Relaxed structures from a DFT study of an adlayer of EtCp on Al/Ni-terminated NiAl(110)

They can include metastable forms and reference structures, such as a clean host or a free molecule. Learned potentials proposed many of the starting structures, and made any amorphous part.

A slab (Al56C35H45Ni56), relaxed in rev-vdW-DF2 with the first 56 atoms held:
192
Lattice="14.112 0 0 -4.704 11.6418 0 0 0 25" pbc="T T F"
Ni 0 0 6
Ni 7.056 0 6
Al 4.704 0.832 6
Al 11.76 0.832 6
Ni 2.352 1.663 6
Ni 9.408 1.663 6
Al 0 2.495 6
Al 7.056 2.495 6
Ni 4.704 3.326 6
Ni 11.76 3.326 6
Al 2.352 4.158 6
Al 9.408 4.158 6
Ni 0 4.989 6
Ni 7.056 4.989 6
Al -2.352 5.821 6
Al 4.704 5.821 6
Ni 2.352 6.652 6
Ni 9.408 6.652 6
Al 0 7.484 6
Al 7.056 7.484 6
Ni -2.352 8.316 6
Ni 4.704 8.316 6
Al 2.352 9.147 6
Al 9.408 9.147 6
Ni 0 9.979 6
Ni 7.056 9.979 6
Al -2.352 10.81 6
Al 4.704 10.81 6
Ni 3.528 0 8.037
Ni 10.584 0 8.037
Al 1.176 0.832 8.037
Al 8.232 0.832 8.037
Ni 5.88 1.663 8.037
Ni 12.936 1.663 8.037
Al 3.528 2.495 8.037
Al 10.584 2.495 8.037
Ni 1.176 3.326 8.037
Ni 8.232 3.326 8.037
Al -1.176 4.158 8.037
Al 5.88 4.158 8.037
Ni 3.528 4.989 8.037
Ni 10.584 4.989 8.037
Al 1.176 5.821 8.037
Al 8.232 5.821 8.037
Ni -1.176 6.652 8.037
Ni 5.88 6.652 8.037
Al 3.528 7.484 8.037
Al 10.584 7.484 8.037
Ni 1.176 8.316 8.037
Ni 8.232 8.316 8.037
Al -1.176 9.147 8.037
Al 5.88 9.147 8.037
Ni -3.528 9.979 8.037
Ni 3.528 9.979 8.037
Al 1.176 10.81 8.037
Al 8.232 10.81 8.037
Al 4.712 0.837 10.003
Al -0.008 2.487 10.02
Al 7.056 2.497 10.007
Ni 11.764 3.322 9.992
Al 9.419 4.143 10.029
Ni -0.022 5 10.041
Al 9.396 9.142 10.05
Ni -0.02 9.941 10.05
Ni 2.38 11.612 10.04
Ni 0.013 0.013 10.072
Al 11.745 0.814 10.079
Ni 9.434 1.636 10.068
Ni 2.346 1.674 10.124
Ni 4.675 3.313 10.088
Al 2.377 4.163 10.075
Ni 7.075 5.009 10.06
Al -2.335 5.831 10.063
Al 4.696 5.794 10.067
Ni 9.402 6.648 10.078
Ni 2.344 6.657 10.064
Al -0.01 7.484 10.125
Al 7.081 7.486 10.066
Ni -2.326 8.31 10.085
Ni 4.731 8.336 10.075
Al 2.346 9.137 10.076
Ni 7.043 9.966 10.12
Al -2.37 10.824 10.054
Al 4.715 10.806 10.135
Ni 3.552 0.075 11.905
Ni 5.898 1.664 11.922
Ni 12.954 1.687 11.95
Ni 1.133 3.301 11.915
Ni 8.234 3.281 11.928
Ni 10.586 4.978 11.942
Al 1.157 5.783 12.038
Ni 5.907 6.59 11.956
Al 3.579 7.46 12.02
Ni -3.58 9.992 11.955
Al 1.112 10.861 12.035
Al 8.201 0.865 12.102
Al 10.615 2.562 12.131
Al -1.204 4.094 12.111
Al 5.92 4.111 12.087
Al 10.598 7.46 12.095
Ni 1.249 8.266 12.143
Ni 8.305 8.293 12.075
Al 5.91 9.106 12.131
Ni 3.405 10 12.118
Al 8.231 10.862 12.105
Ni 10.575 0.121 12.201
Ni 3.501 4.989 12.159
Al 8.289 5.721 12.19
Ni -1.194 6.551 12.172
Al -1.233 9.254 12.152
Al 3.591 2.502 12.3
Al 1.144 0.859 12.384
H 6.371 6.768 13.99
C 3.563 10.913 14.033
C 9.467 0.159 14.122
C -0.2 6.463 14.121
C 7.468 6.732 14.099
C 1.026 7.314 14.065
C -1.314 7.372 14.138
C 0.621 8.692 14.116
C 4.008 9.547 14.069
C 5.478 9.518 14.142
C 5.91 10.929 14.137
C -0.845 8.762 14.174
C 3.25 4.489 14.3
H 2.203 4.773 14.346
C 8.3 7.895 14.331
H 2.563 0.406 14.413
H 7.942 8.918 14.374
H -3.539 9.814 14.438
C 1.472 0.401 14.503
C 3.639 3.083 14.505
H 0.379 4.394 14.533
H 1.966 6.971 14.502
H 3.4 8.745 14.493
H 1.249 9.48 14.534
H 2.612 11.234 14.463
H 7.818 4.575 14.615
C 8.19 5.597 14.593
H -2.274 7.073 14.553
H 6.847 11.248 14.597
H 8.695 2.116 14.707
H 2.897 2.303 14.662
H 6.389 1.688 14.76
H 5.956 8.815 14.832
H -1.336 9.498 14.818
C -3.911 10.787 14.757
H -1.286 4.787 14.87
C -0.262 5.191 14.947
C 4.274 5.275 14.902
H 4.479 0.206 15.013
C 9.433 1.366 15.044
H 10.417 1.865 15.005
H 4.275 6.363 14.972
C 9.45 7.44 15.042
C 0.726 1.406 15.226
C 4.874 3.081 15.212
C 9.388 6.051 15.199
H 0.965 2.466 15.279
H 10.658 4.34 15.3
C 5.25 4.42 15.434
H 10.212 8.089 15.472
C 9.087 11.048 15.549
C 5.7 1.901 15.607
C 13.742 0.809 15.833
C 4.922 0.627 15.931
H 8.39 10.308 15.943
H 6.147 4.739 15.96
C 10.336 5.173 15.953
H 11.24 5.743 16.22
H 12.486 2.484 16.28
C 0.098 5.442 16.417
H 0.882 11.5 16.358
C 9.116 0.917 16.478
H 6.339 2.191 16.458
H 1.146 5.759 16.525
H 8.098 0.507 16.55
H 4.111 0.812 16.651
C 12.748 1.502 16.716
H 9.811 0.129 16.808
H 11.816 0.919 16.756
H -0.539 6.229 16.851
H 8.796 4.038 17.01
H -0.037 4.525 17.009
H 9.191 1.757 17.182
C 9.71 4.608 17.236
H 10.412 3.937 17.757
H 9.434 5.42 17.924
C 13.267 1.703 18.148
H 0.08 2.299 18.148
H 13.5 0.734 18.615
H 12.523 2.217 18.775

A slab (Al56C35H45Ni56), relaxed in rev-vdW-DF2 with the first 56 atoms held:
192
Lattice="14.112 0 0 -4.704 11.6418 0 0 0 25" pbc="T T F"
Ni 0 0 6
Ni 7.056 0 6
Al 4.704 0.832 6
Al 11.76 0.832 6
Ni 2.352 1.663 6
Ni 9.408 1.663 6
Al 0 2.495 6
Al 7.056 2.495 6
Ni 4.704 3.326 6
Ni 11.76 3.326 6
Al 2.352 4.158 6
Al 9.408 4.158 6
Ni 0 4.989 6
Ni 7.056 4.989 6
Al -2.352 5.821 6
Al 4.704 5.821 6
Ni 2.352 6.652 6
Ni 9.408 6.652 6
Al 0 7.484 6
Al 7.056 7.484 6
Ni -2.352 8.316 6
Ni 4.704 8.316 6
Al 2.352 9.147 6
Al 9.408 9.147 6
Ni 0 9.979 6
Ni 7.056 9.979 6
Al -2.352 10.81 6
Al 4.704 10.81 6
Ni 3.528 0 8.037
Ni 10.584 0 8.037
Al 1.176 0.832 8.037
Al 8.232 0.832 8.037
Ni 5.88 1.663 8.037
Ni 12.936 1.663 8.037
Al 3.528 2.495 8.037
Al 10.584 2.495 8.037
Ni 1.176 3.326 8.037
Ni 8.232 3.326 8.037
Al -1.176 4.158 8.037
Al 5.88 4.158 8.037
Ni 3.528 4.989 8.037
Ni 10.584 4.989 8.037
Al 1.176 5.821 8.037
Al 8.232 5.821 8.037
Ni -1.176 6.652 8.037
Ni 5.88 6.652 8.037
Al 3.528 7.484 8.037
Al 10.584 7.484 8.037
Ni 1.176 8.316 8.037
Ni 8.232 8.316 8.037
Al -1.176 9.147 8.037
Al 5.88 9.147 8.037
Ni -3.528 9.979 8.037
Ni 3.528 9.979 8.037
Al 1.176 10.81 8.037
Al 8.232 10.81 8.037
Al 7.05 2.481 10.041
Ni 11.783 3.305 10.013
Al 9.416 4.154 9.996
Ni 7.063 5.014 10.034
Al 4.721 5.839 10.039
Ni 4.724 8.322 10.023
Al -2.367 10.805 10
Al 4.738 10.828 10.049
Ni 7.081 0.003 10.11
Al 4.738 0.835 10.079
Al 11.774 0.833 10.069
Ni 9.402 1.64 10.052
Ni 2.354 1.663 10.065
Al -0.002 2.46 10.095
Ni 4.696 3.324 10.091
Al 2.365 4.14 10.067
Ni 0.028 4.99 10.105
Al -2.33 5.825 10.054
Ni 2.323 6.64 10.08
Ni 9.382 6.639 10.053
Al -0.01 7.471 10.141
Al 7.056 7.488 10.086
Ni -2.342 8.299 10.052
Al 2.333 9.137 10.062
Al 9.386 9.105 10.095
Ni 0.019 9.969 10.095
Ni 7.103 9.989 10.144
Ni 9.363 11.596 10.097
Ni 8.243 3.327 11.91
Ni 10.573 4.98 11.928
Ni 3.546 10.014 11.93
Ni -1.216 11.604 11.913
Al 10.528 2.581 12.037
Ni 1.209 3.251 12.031
Al -1.192 4.116 12.047
Ni 3.614 5.038 11.954
Al 3.515 7.552 12.034
Ni -3.477 9.969 11.952
Ni 10.637 0.044 12.053
Al 1.167 0.76 12.093
Ni 5.935 1.722 12.08
Al 5.923 4.18 12.061
Al 1.211 5.779 12.134
Ni 5.856 6.664 12.101
Al 10.544 7.483 12.077
Ni 1.134 8.444 12.147
Al -1.216 9.172 12.116
Al 5.818 9.198 12.067
Ni 12.874 1.656 12.15
Al 3.543 2.43 12.177
Al 8.278 5.715 12.156
Ni -1.283 6.58 12.185
Ni 8.16 8.196 12.178
Al 1.201 10.875 12.207
Al 8.283 0.823 12.252
Al 8.321 10.72 12.28
H 10.754 0.378 13.931
H 1.478 3.422 13.874
C 11.87 0.448 13.967
C 2.571 3.162 14.01
C 6.759 7.894 14.008
C 0.022 8.44 14.048
C 6.444 1.135 14.144
H 5.877 2.086 14.053
H 3.417 5.273 14.083
C -1.068 7.441 14.137
C 1.276 7.725 14.094
C -0.477 6.149 14.245
C 0.981 6.29 14.173
C 6.125 6.589 14.181
C 12.538 1.673 14.329
C 8.174 7.742 14.31
H 6.191 8.789 14.302
H 12.011 2.62 14.437
C 3.466 4.239 14.442
H 10.389 5.827 14.485
H 5.097 6.504 14.533
H 2.183 8.158 14.515
H -0.099 9.424 14.497
C 7.973 10.997 14.487
H 0.016 11.431 14.518
C 1.102 11.545 14.525
C 7.797 1.067 14.633
H -2.037 7.696 14.571
H 8.836 8.551 14.608
H 8.477 1.919 14.661
H -0.48 4.072 14.711
H 12.022 4.801 14.745
C 7.161 5.702 14.665
H 7.537 10.038 14.743
H 2.406 1.069 14.849
H 1.592 5.638 14.805
C 8.368 6.388 14.774
C 2.894 2.04 14.886
H 7.005 4.66 14.943
C -1.038 4.978 15.005
C -0.425 1.313 15.108
H 9.275 3.744 15.194
H -3.482 10.119 15.231
C 9.068 11.571 15.215
C 9.655 5.868 15.321
H 5.165 10.562 15.263
C 2.037 10.794 15.277
C 3.252 11.489 15.345
C 4.267 3.766 15.471
H 0.274 2.018 15.558
C 3.899 2.415 15.767
H 1.85 9.831 15.751
H 5.03 4.338 16
C 9.548 4.488 15.96
H 10.057 6.605 16.042
C -4.004 10.782 15.951
C 4.49 10.995 16.027
H 10.248 1.265 16.183
H 10.501 4.176 16.408
H -3.241 11.469 16.351
C -0.89 5.175 16.522
H 8.78 4.465 16.749
H 4.218 10.156 16.69
C 9.948 0.422 16.822
H 4.112 0.556 16.801
H 0.16 5.352 16.797
H 8.766 9.242 16.76
C 4.446 1.602 16.902
H 5.55 1.578 16.855
H -1.482 6.037 16.866
H -1.236 4.281 17.064
C 9.535 9.949 17.107
H 10.866 0.008 17.266
H 9.319 0.822 17.632
H -3.784 9.367 17.602
H 9.07 10.602 17.861
C 4.006 2.147 18.269
H 2.909 2.137 18.357
H 4.34 3.186 18.407
H 4.424 1.543 19.088

A slab (Al56C35H45Ni56), relaxed in rev-vdW-DF2 with the first 56 atoms held:
192
Lattice="14.112 0 0 -4.704 11.6418 0 0 0 25" pbc="T T F"
Ni 0 0 6
Ni 7.056 0 6
Al 4.704 0.832 6
Al 11.76 0.832 6
Ni 2.352 1.663 6
Ni 9.408 1.663 6
Al 0 2.495 6
Al 7.056 2.495 6
Ni 4.704 3.326 6
Ni 11.76 3.326 6
Al 2.352 4.158 6
Al 9.408 4.158 6
Ni 0 4.989 6
Ni 7.056 4.989 6
Al -2.352 5.821 6
Al 4.704 5.821 6
Ni 2.352 6.652 6
Ni 9.408 6.652 6
Al 0 7.484 6
Al 7.056 7.484 6
Ni -2.352 8.316 6
Ni 4.704 8.316 6
Al 2.352 9.147 6
Al 9.408 9.147 6
Ni 0 9.979 6
Ni 7.056 9.979 6
Al -2.352 10.81 6
Al 4.704 10.81 6
Ni 3.528 0 8.037
Ni 10.584 0 8.037
Al 1.176 0.832 8.037
Al 8.232 0.832 8.037
Ni 5.88 1.663 8.037
Ni 12.936 1.663 8.037
Al 3.528 2.495 8.037
Al 10.584 2.495 8.037
Ni 1.176 3.326 8.037
Ni 8.232 3.326 8.037
Al -1.176 4.158 8.037
Al 5.88 4.158 8.037
Ni 3.528 4.989 8.037
Ni 10.584 4.989 8.037
Al 1.176 5.821 8.037
Al 8.232 5.821 8.037
Ni -1.176 6.652 8.037
Ni 5.88 6.652 8.037
Al 3.528 7.484 8.037
Al 10.584 7.484 8.037
Ni 1.176 8.316 8.037
Ni 8.232 8.316 8.037
Al -1.176 9.147 8.037
Al 5.88 9.147 8.037
Ni -3.528 9.979 8.037
Ni 3.528 9.979 8.037
Al 1.176 10.81 8.037
Al 8.232 10.81 8.037
Al 7.05 2.481 10.041
Ni 11.783 3.305 10.013
Al 9.416 4.154 9.996
Ni 7.063 5.014 10.034
Al 4.72 5.838 10.04
Ni 4.724 8.321 10.022
Al -2.367 10.805 10
Al 4.738 10.828 10.048
Ni 7.081 0.002 10.11
Al 4.738 0.834 10.079
Al 11.775 0.833 10.068
Ni 9.402 1.64 10.052
Ni 2.354 1.663 10.065
Al -0.002 2.46 10.094
Ni 4.696 3.323 10.092
Al 2.365 4.14 10.068
Ni 0.027 4.99 10.104
Al -2.33 5.825 10.054
Ni 2.323 6.639 10.081
Ni 9.382 6.639 10.053
Al -0.01 7.471 10.141
Al 7.056 7.488 10.085
Ni -2.342 8.299 10.052
Al 2.333 9.136 10.062
Al 9.386 9.105 10.095
Ni 0.019 9.969 10.095
Ni 7.103 9.989 10.143
Ni 9.363 11.596 10.098
Ni 8.243 3.326 11.909
Ni 10.573 4.979 11.928
Ni 3.547 10.014 11.93
Ni -1.216 11.604 11.914
Al 10.528 2.581 12.037
Ni 1.206 3.249 12.028
Al -1.192 4.116 12.047
Ni 3.615 5.037 11.957
Al 3.516 7.552 12.034
Ni -3.477 9.968 11.952
Ni 10.636 0.044 12.051
Al 1.168 0.759 12.095
Ni 5.935 1.722 12.079
Ni 12.874 1.656 12.15
Al 5.923 4.179 12.061
Al 1.211 5.778 12.134
Ni 5.858 6.663 12.098
Al 10.544 7.483 12.077
Ni 1.135 8.443 12.147
Al -1.216 9.172 12.116
Al 5.818 9.198 12.066
Al 3.543 2.429 12.178
Al 8.278 5.714 12.156
Ni -1.283 6.581 12.185
Ni 8.159 8.196 12.177
Al 1.201 10.875 12.207
Al 8.283 0.822 12.252
Al 8.32 10.719 12.278
H 10.757 0.381 13.933
H 1.486 3.419 13.878
C 11.872 0.449 13.969
C 2.58 3.166 14.017
C 6.762 7.894 14.006
C 0.023 8.439 14.047
C 6.444 1.133 14.142
H 5.879 2.084 14.051
H 3.412 5.282 14.074
C -1.069 7.441 14.136
C 1.276 7.724 14.094
C -0.478 6.148 14.243
C 0.98 6.289 14.172
C 6.129 6.588 14.178
C 12.545 1.671 14.329
C 8.177 7.743 14.31
H 6.193 8.787 14.301
H 12.022 2.619 14.439
C 3.472 4.25 14.434
H 10.39 5.821 14.482
H 5.102 6.503 14.531
H 2.183 8.156 14.515
H -0.098 9.424 14.497
C 7.974 10.995 14.484
H 0.015 11.432 14.519
C 1.1 11.544 14.525
C 7.798 1.063 14.631
H -2.037 7.697 14.571
H 8.838 8.552 14.606
H 8.479 1.914 14.659
H -0.477 4.073 14.715
H 12.022 4.798 14.744
C 7.165 5.701 14.66
H 7.535 10.036 14.741
H 1.59 5.637 14.805
C 8.372 6.389 14.772
H 2.429 1.077 14.869
C 2.913 2.051 14.898
H 7.011 4.659 14.937
C -1.038 4.978 15.005
C -0.415 1.306 15.102
H 9.271 3.744 15.203
H -3.483 10.104 15.215
C 9.074 11.564 15.208
C 9.659 5.868 15.319
H 5.165 10.56 15.258
C 2.034 10.792 15.277
C 3.251 11.485 15.344
C 4.282 3.787 15.461
H 0.288 2.009 15.55
C 3.922 2.437 15.769
H 1.847 9.831 15.752
C -3.998 10.77 15.938
H 5.044 4.367 15.983
C 9.548 4.491 15.964
H 10.064 6.608 16.035
C 4.489 10.989 16.024
H 10.245 1.26 16.189
H -3.229 11.453 16.334
H 10.502 4.178 16.411
C -0.894 5.18 16.522
H 4.218 10.147 16.683
C 9.946 0.413 16.825
H 4.133 0.594 16.83
H 5.588 1.59 16.826
H 8.783 4.475 16.755
H 0.156 5.361 16.798
H 8.768 9.239 16.756
C 4.487 1.635 16.904
H -1.488 6.042 16.862
H -1.238 4.287 17.065
C 9.543 9.94 17.098
H 6.16 11.64 17.267
H 9.316 0.81 17.636
H -3.776 9.353 17.587
H 9.088 10.596 17.855
C 4.097 2.212 18.272
H 3.003 2.227 18.392
H 4.457 3.246 18.382
H 4.526 1.614 19.09

A slab (Al56C49H63Ni56), relaxed in rev-vdW-DF2 with the first 56 atoms held:
224
Lattice="14.112 0 0 -4.704 11.6418 0 0 0 25" pbc="T T F"
Ni 0 0 6
Ni 7.056 0 6
Al 4.704 0.832 6
Al 11.76 0.832 6
Ni 2.352 1.663 6
Ni 9.408 1.663 6
Al 0 2.495 6
Al 7.056 2.495 6
Ni 4.704 3.326 6
Ni 11.76 3.326 6
Al 2.352 4.158 6
Al 9.408 4.158 6
Ni 0 4.989 6
Ni 7.056 4.989 6
Al -2.352 5.821 6
Al 4.704 5.821 6
Ni 2.352 6.652 6
Ni 9.408 6.652 6
Al 0 7.484 6
Al 7.056 7.484 6
Ni -2.352 8.316 6
Ni 4.704 8.316 6
Al 2.352 9.147 6
Al 9.408 9.147 6
Ni 0 9.979 6
Ni 7.056 9.979 6
Al -2.352 10.81 6
Al 4.704 10.81 6
Ni 3.528 0 8.037
Ni 10.584 0 8.037
Al 1.176 0.832 8.037
Al 8.232 0.832 8.037
Ni 5.88 1.663 8.037
Ni 12.936 1.663 8.037
Al 3.528 2.495 8.037
Al 10.584 2.495 8.037
Ni 1.176 3.326 8.037
Ni 8.232 3.326 8.037
Al -1.176 4.158 8.037
Al 5.88 4.158 8.037
Ni 3.528 4.989 8.037
Ni 10.584 4.989 8.037
Al 1.176 5.821 8.037
Al 8.232 5.821 8.037
Ni -1.176 6.652 8.037
Ni 5.88 6.652 8.037
Al 3.528 7.484 8.037
Al 10.584 7.484 8.037
Ni 1.176 8.316 8.037
Ni 8.232 8.316 8.037
Al -1.176 9.147 8.037
Al 5.88 9.147 8.037
Ni -3.528 9.979 8.037
Ni 3.528 9.979 8.037
Al 1.176 10.81 8.037
Al 8.232 10.81 8.037
Al 11.719 0.846 10.049
Al 4.698 0.872 10.022
Al -0.004 2.535 10.022
Al 2.312 4.171 10.049
Al 9.406 4.2 10.023
Al 4.701 5.862 10.025
Al -0.003 7.525 10.024
Al 7.017 7.499 10.049
Al 9.404 9.189 10.023
Al 4.698 10.851 10.022
Ni 7.028 0.025 10.117
Ni 14.095 0.027 10.06
Ni 2.326 1.688 10.119
Ni 9.391 1.691 10.059
Al 7.015 2.51 10.051
Ni 4.687 3.353 10.061
Ni 11.735 3.352 10.115
Ni -0.016 5.017 10.056
Ni 7.031 5.015 10.117
Al 11.721 5.837 10.051
Ni 2.328 6.678 10.114
Ni 9.393 6.68 10.062
Ni -2.377 8.342 10.117
Ni 4.685 8.342 10.064
Al 2.308 9.16 10.054
Ni -0.019 10.004 10.061
Ni 7.03 10.005 10.115
Al -2.393 10.825 10.052
Ni 3.529 0.05 11.876
Ni 12.937 1.714 11.872
Ni 8.235 3.381 11.872
Ni 3.527 5.04 11.873
Ni -1.172 6.706 11.877
Ni 8.233 8.368 11.874
Ni 3.527 10.03 11.873
Ni 5.825 1.649 12.034
Ni 1.124 3.312 12.034
Ni 10.536 4.979 12.037
Ni 5.838 6.646 12.036
Ni 1.117 8.3 12.047
Ni -3.585 9.968 12.039
Ni 5.825 11.631 12.034
Al 1.152 0.829 12.214
Al 8.216 0.919 12.167
Al 10.561 2.494 12.211
Al 3.513 2.579 12.175
Al -1.188 4.242 12.166
Al 5.855 4.16 12.214
Al 1.152 5.815 12.205
Al 8.221 5.903 12.174
Al 10.561 7.486 12.212
Al 3.509 7.563 12.177
Al 5.855 9.149 12.209
Al -1.192 9.232 12.177
Al 1.152 10.806 12.212
Al 8.215 10.895 12.172
H 5.831 1.376 13.813
H 1.104 3.017 13.824
H 10.558 4.708 13.826
H 5.877 6.383 13.823
H -3.594 9.694 13.825
H 5.797 11.349 13.818
H 1.114 8.018 13.858
C 10.015 0.722 13.957
C 5.324 2.382 13.956
C 0.608 4.027 13.958
C 10.044 5.708 13.971
C 5.344 7.373 13.969
C 0.624 9.031 13.984
C -4.091 10.704 13.967
H 7.955 0.041 14.527
H 2.473 0.133 14.467
C 1.386 0.152 14.528
H 3.284 1.658 14.54
C 10.795 1.802 14.526
H 11.882 1.771 14.476
H 12.657 3.325 14.501
C 6.084 3.481 14.514
H 7.172 3.466 14.458
H 8.008 4.968 14.546
H 2.46 5.101 14.495
H 3.32 6.59 14.511
H -2.234 6.822 14.465
C 10.79 6.82 14.521
C 4.027 7.412 14.55
C 6.061 8.498 14.526
H 7.149 8.519 14.487
C 1.399 10.125 14.531
H 2.485 10.111 14.461
C 8.712 0.816 14.566
C 4.026 2.447 14.578
C -0.702 4.103 14.562
C 1.373 5.103 14.553
C 8.737 5.769 14.576
H -1.436 8.356 14.568
C -0.677 9.129 14.6
H 7.973 10.002 14.555
C 8.726 10.781 14.594
C 13.461 0.178 15.544
C 0.615 0.788 15.539
C 8.746 1.857 15.517
C 10.021 2.447 15.528
C 4.046 3.489 15.529
C 5.305 4.11 15.525
C -0.687 5.135 15.518
C 0.586 5.734 15.545
C 8.737 6.83 15.504
C 9.988 7.466 15.502
C 3.992 8.477 15.475
C 5.229 9.136 15.489
C -0.64 10.181 15.538
C 0.632 10.778 15.532
H 5.891 1.157 16.025
H 5.882 6.125 16.006
H -3.252 9.378 15.98
H 6.136 11.026 15.985
H 1.078 2.825 16.062
H 10.515 4.474 16.058
H 3.15 8.74 16.113
H 12.65 0.429 16.225
H 7.928 2.118 16.185
H 3.228 3.734 16.202
H -1.514 5.389 16.177
H 7.911 7.093 16.163
H -1.452 10.448 16.211
H 2.13 6.913 16.416
H 0.554 7.704 16.428
C 5.835 0.165 16.506
C 1.1 1.82 16.517
C 10.515 3.468 16.513
C 5.782 5.146 16.503
C 10.416 8.509 16.49
C 5.605 10.199 16.478
C 1.058 6.73 16.564
H 2.163 1.619 16.739
H 11.571 3.248 16.746
H 6.804 4.877 16.827
H 2.171 11.553 16.78
H 4.685 10.64 16.895
H -1.767 7.636 17.031
H 9.526 8.895 17.012
H 7.418 9.243 17.232
H 3.882 5.674 17.437
H 3.969 0.632 17.54
C -2.696 7.963 17.52
H -0.74 2.159 17.648
H 8.669 3.842 17.621
C 6.473 9.649 17.62
C 4.881 5.314 17.725
C 4.989 0.291 17.773
C 0.306 1.863 17.823
C 9.707 3.527 17.81
C 0.833 6.243 18.003
H 10.991 7.102 18.06
H 1.36 5.293 18.183
H -0.234 6.074 18.21
H 5.951 8.84 18.154
H 0.298 0.881 18.322
H 9.676 2.547 18.309
H 4.756 4.364 18.268
H -2.429 8.735 18.258
H 6.719 10.441 18.344
H 0.206 10.97 18.302
H 5.309 6.051 18.421
H 5.432 1.026 18.461
H 0.742 2.597 18.516
H 10.149 4.255 18.506
H 1.203 6.984 18.728
